Relaxed structures: GdVO4

In GdVO4, one O atom in 16 was replaced by S or Cl. All runs used one cell of 24 atoms, in which the atoms and the lattice relaxed.

S substituting for O in GdVO4 (I41/a), 1 in 16, spin-polarized, relaxed in PBEsol:
24
Lattice="2.5553 -2.6075 5.7818 -2.4888 2.47 5.6905 -5.157 -5.1901 0.0319" pbc="T T T"
O -3.816 -4.468 1.923
O -1.205 -0.785 1.992
Gd -0.03 -2.616 2.929
V -2.621 -5.163 2.953
O -3.246 -1.291 3.743
O -1.841 1.248 3.714
O -3.271 -6.556 3.761
O -1.824 -3.861 3.806
S -4.453 -4.03 4.799
O -0.707 -1.465 4.892
Gd -7.557 -2.762 5.709
Gd -2.477 -2.588 5.796
V -0.108 -0.342 6.017
O -3.813 -0.834 6.605
O -1.303 -4.448 6.687
O -1.404 0.565 6.704
O -3.816 -6.107 6.798
O -1.187 -1.86 7.615
O -3.802 -3.354 7.701
Gd -2.584 -5.112 8.503
V 0.05 -2.654 8.609
O -3.255 -3.945 10.527
O -1.763 -1.405 10.593
V -2.499 -2.704 11.456

Cl substituting for O in GdVO4 (I41/a), 1 in 16, spin-polarized, relaxed in PBEsol:
24
Lattice="2.6034 -2.5873 5.7261 -2.5219 2.4997 5.6505 -5.1782 -5.1401 0.0026" pbc="T T T"
O -3.816 -4.391 1.883
O -1.228 -0.749 1.966
V -2.504 -0.017 2.817
Gd -0.041 -2.538 2.925
O -3.262 -6.462 3.696
O -3.292 -1.26 3.693
O -1.827 1.286 3.682
O -1.851 -3.85 3.754
Cl -4.511 -3.992 4.791
O -0.752 -1.468 4.82
Gd -7.629 -2.641 5.625
Gd -2.495 -2.553 5.688
V -0.227 -0.486 6.213
O -3.836 -0.78 6.549
O -1.241 -4.361 6.601
O -1.434 0.682 6.648
O -3.748 -6.015 6.668
O -1.1 -1.733 7.488
O -3.771 -3.311 7.597
Gd -2.547 -5.076 8.395
V -5.103 -2.628 8.49
O -3.24 -3.883 10.423
O -1.741 -1.369 10.445
V -2.484 -2.637 11.346
